Relaxed structures: I4/mmm K2HgO2(001) on Fm-3m MgO(100)

5 cells of K2HgO2(001) on 8 of MgO(100), with [120] along [001]; the film is strained by −2.9% and −2.9% in the plane and +1.5% along its normal. The learned potential PET-MAD placed the film on the substrate, for up to three pairs of terminations. DFT then relaxed up to 6 Å on each side of the interface, with the rest of the substrate held and the rest of the film rigid, and the same atoms of each slab alone.

The interface (15 Hg, 30 K, 72 Mg and 102 O atoms), relaxed in r2SCAN+rVV10:
219
Lattice="5.9181 5.9181 0 -5.9181 5.9181 0 0 0 51.84" pbc="T T F"
O 1.477 1.479 6.663
Mg -0.003 2.959 6.679
Mg 2.956 2.959 6.679
O -1.482 4.438 6.663
O 1.477 4.438 6.663
O 4.436 4.438 6.663
Mg -2.962 5.918 6.679
Mg -0.003 5.918 6.679
Mg 2.956 5.918 6.679
Mg 5.915 5.918 6.679
O -1.482 7.397 6.663
O 1.477 7.398 6.663
O 4.436 7.397 6.663
Mg -0.003 8.877 6.679
Mg 2.956 8.877 6.679
O 1.477 10.357 6.663
Mg 1.477 1.479 8.767
O -0.003 2.958 8.786
O 2.956 2.959 8.786
Mg -1.482 4.439 8.767
Mg 1.477 4.439 8.767
Mg 4.436 4.439 8.767
O -2.962 5.918 8.786
O -0.003 5.918 8.786
O 2.956 5.918 8.786
O 5.915 5.918 8.786
Mg -1.482 7.397 8.767
Mg 1.477 7.397 8.767
Mg 4.436 7.397 8.767
O -0.003 8.877 8.786
O 2.956 8.877 8.786
Mg 1.477 10.357 8.767
O 1.478 1.479 10.879
Mg -0.002 2.959 10.862
Mg 2.957 2.959 10.862
O -1.481 4.438 10.879
O 1.478 4.438 10.879
O 4.437 4.438 10.879
Mg -2.961 5.918 10.862
Mg -0.002 5.918 10.862
Mg 2.957 5.918 10.862
Mg 5.916 5.918 10.862
O -1.481 7.397 10.879
O 1.478 7.397 10.879
O 4.437 7.397 10.879
Mg -0.002 8.877 10.862
Mg 2.957 8.877 10.862
O 1.478 10.356 10.879
O 0 0 12.962
Mg -1.48 1.48 12.962
Mg 1.48 1.48 12.962
O -2.959 2.959 12.962
O 0 2.959 12.962
O 2.959 2.959 12.962
Mg -4.439 4.439 12.962
Mg -1.48 4.439 12.962
Mg 1.479 4.439 12.962
Mg 4.439 4.439 12.962
O -2.959 5.918 12.962
O 0 5.918 12.962
O 2.959 5.918 12.962
Mg -1.48 7.398 12.962
Mg 1.479 7.398 12.962
O 0 8.877 12.962
Mg 0 0 15.054
O -1.48 1.48 15.054
O 1.48 1.48 15.054
Mg -2.959 2.959 15.054
Mg 0 2.959 15.054
Mg 2.959 2.959 15.054
O -4.439 4.439 15.054
O -1.48 4.439 15.054
O 1.479 4.439 15.054
O 4.439 4.439 15.054
Mg -2.959 5.918 15.054
Mg 0 5.918 15.054
Mg 2.959 5.918 15.054
O -1.48 7.398 15.054
O 1.479 7.398 15.054
Mg 0 8.877 15.054
O 0 0 17.147
Mg -1.48 1.48 17.147
Mg 1.48 1.48 17.147
O -2.959 2.959 17.147
O 0 2.959 17.147
O 2.959 2.959 17.147
Mg -4.439 4.439 17.147
Mg -1.48 4.439 17.147
Mg 1.479 4.439 17.147
Mg 4.439 4.439 17.147
O -2.959 5.918 17.147
O 0 5.918 17.147
O 2.959 5.918 17.147
Mg -1.48 7.398 17.147
Mg 1.479 7.398 17.147
O 0 8.877 17.147
Mg -0.003 0.01 19.247
Mg -2.949 2.962 19.247
Mg 0 2.959 19.249
Mg 2.95 2.956 19.247
O -4.44 4.441 19.246
O -1.481 4.444 19.247
O 1.484 4.441 19.247
O 4.437 4.438 19.246
Mg 0.003 5.909 19.247
O -4.437 7.393 19.247
O -1.478 7.396 19.246
O 1.481 7.399 19.246
O 4.434 7.396 19.247
Mg 0 8.878 19.237
Mg -2.959 5.918 19.251
Mg 2.959 5.918 19.251
O 0.001 2.96 21.311
Mg 4.426 4.442 21.332
Mg -4.436 4.452 21.332
O -2.959 5.919 21.348
O 2.96 5.919 21.348
Mg -1.482 7.385 21.332
Mg 1.493 7.396 21.331
O 0 8.878 21.314
Mg -1.452 1.517 21.384
Mg 1.443 1.507 21.384
O -2.954 2.969 21.352
Mg -1.442 4.412 21.383
Mg 1.453 4.402 21.383
O 0.01 5.914 21.351
O 5.909 5.924 21.353
O -2.963 8.868 21.353
Mg 0 8.877 23.333
Mg -2.966 2.995 23.413
Mg -2.958 5.918 23.391
Mg 0.035 5.927 23.412
Mg 2.96 5.92 23.391
Mg 5.884 5.911 23.416
Mg -2.95 8.843 23.415
O 1.51 4.447 23.536
O -1.485 4.469 23.536
O -4.431 7.369 23.538
O -1.456 7.392 23.455
O 1.486 7.422 23.454
O 4.41 7.393 23.538
O -1.485 10.334 23.456
O 1.456 10.363 23.456
Mg 0.002 2.963 24.014
O 0.009 2.974 26.096
K 2.459 4.257 26.269
K -1.269 5.428 26.268
K -4.626 6.447 26.272
K 3.478 7.614 26.271
K 0.014 8.898 26.363
O -3.476 4.079 26.814
O 4.829 5.407 26.812
O 1.111 6.465 26.814
O -2.417 7.797 26.812
Hg 0.009 2.977 28.119
Hg -3.503 4.127 28.773
Hg 4.783 5.382 28.771
Hg 1.158 6.494 28.773
Hg -2.39 7.752 28.771
O 0.011 2.981 30.086
O -3.537 4.176 30.741
O 4.735 5.351 30.739
O 1.207 6.53 30.741
O -2.358 7.704 30.739
K 2.379 4.165 31.095
K -1.172 5.348 31.095
K -4.723 6.532 31.095
K 3.563 7.715 31.095
K 0.012 8.899 31.095
K 0.011 2.98 33.337
K -3.539 4.164 33.337
K 4.746 5.347 33.337
K 1.195 6.531 33.337
K -2.356 7.715 33.337
O 2.38 4.164 33.778
O -1.171 5.347 33.778
O -4.722 6.531 33.778
O 3.563 7.715 33.778
O 0.012 8.898 33.778
Hg 2.379 4.164 35.764
Hg -1.172 5.347 35.764
Hg -4.723 6.531 35.764
Hg 3.562 7.715 35.764
Hg 0.012 8.898 35.764
O 2.379 4.165 37.751
O -1.172 5.349 37.751
O -4.723 6.532 37.751
O 3.563 7.716 37.751
O 0.012 8.9 37.751
K 0.012 2.981 38.19
K -3.539 4.165 38.19
K 4.746 5.348 38.19
K 1.196 6.532 38.19
K -2.355 7.715 38.19
K 2.379 4.164 40.432
K -1.172 5.347 40.432
K -4.723 6.531 40.432
K 3.562 7.715 40.432
K 0.011 8.898 40.432
O 0.008 2.979 40.867
O -3.543 4.163 40.867
O 4.743 5.347 40.867
O 1.192 6.53 40.867
O -2.359 7.714 40.867
Hg 0.016 2.981 42.839
Hg -3.534 4.165 42.839
Hg 4.751 5.348 42.839
Hg 1.2 6.532 42.839
Hg -2.351 7.716 42.839
O 0.022 2.982 44.812
O -3.529 4.166 44.812
O 4.756 5.35 44.812
O 1.206 6.533 44.812
O -2.345 7.717 44.812
K 2.388 4.166 45.295
K -1.163 5.35 45.295
K -4.714 6.533 45.295
K 3.571 7.717 45.295
K 0.02 8.9 45.295

The strained slab of I4/mmm K2HgO2(001) alone (15 Hg, 30 K and 30 O atoms), relaxed in r2SCAN+rVV10:
75
Lattice="5.9181 5.9181 0 -5.9181 5.9181 0 0 0 33.6" pbc="T T F"
K 2.392 4.174 7.292
K -1.159 5.357 7.293
K -4.71 6.541 7.291
K 3.575 7.725 7.291
K 0.025 8.908 7.291
O 0.025 2.99 7.747
O -3.525 4.174 7.746
O 4.76 5.358 7.746
O 1.209 6.542 7.747
O -2.342 7.725 7.747
Hg 0.018 2.986 9.718
Hg -3.533 4.169 9.717
Hg 4.753 5.353 9.717
Hg 1.202 6.537 9.717
Hg -2.349 7.72 9.717
O 0.011 2.981 11.686
O -3.539 4.164 11.686
O 4.746 5.348 11.685
O 1.195 6.532 11.686
O -2.356 7.715 11.686
K 2.379 4.164 12.132
K -1.172 5.348 12.132
K -4.723 6.532 12.132
K 3.562 7.715 12.132
K 0.012 8.899 12.132
K 0.011 2.98 14.374
K -3.54 4.163 14.374
K 4.746 5.347 14.374
K 1.195 6.531 14.374
K -2.356 7.714 14.374
O 2.379 4.164 14.815
O -1.172 5.347 14.815
O -4.723 6.531 14.815
O 3.563 7.715 14.815
O 0.012 8.898 14.815
Hg 2.379 4.164 16.801
Hg -1.172 5.347 16.801
Hg -4.723 6.531 16.801
Hg 3.562 7.715 16.801
Hg 0.011 8.898 16.801
O 2.379 4.165 18.788
O -1.172 5.348 18.788
O -4.723 6.532 18.788
O 3.563 7.716 18.788
O 0.012 8.899 18.788
K 0.012 2.981 19.228
K -3.539 4.164 19.228
K 4.746 5.348 19.228
K 1.195 6.532 19.228
K -2.356 7.715 19.228
K 2.378 4.163 21.469
K -1.173 5.347 21.469
K -4.723 6.531 21.469
K 3.562 7.714 21.469
K 0.011 8.898 21.469
O 0.008 2.979 21.904
O -3.543 4.163 21.904
O 4.742 5.346 21.904
O 1.192 6.53 21.904
O -2.359 7.714 21.904
Hg 0.016 2.981 23.876
Hg -3.535 4.165 23.876
Hg 4.751 5.348 23.876
Hg 1.2 6.532 23.876
Hg -2.351 7.715 23.876
O 0.022 2.982 25.849
O -3.529 4.166 25.849
O 4.756 5.349 25.849
O 1.205 6.533 25.849
O -2.346 7.717 25.849
K 2.387 4.166 26.332
K -1.164 5.349 26.332
K -4.715 6.533 26.332
K 3.571 7.717 26.332
K 0.02 8.9 26.332
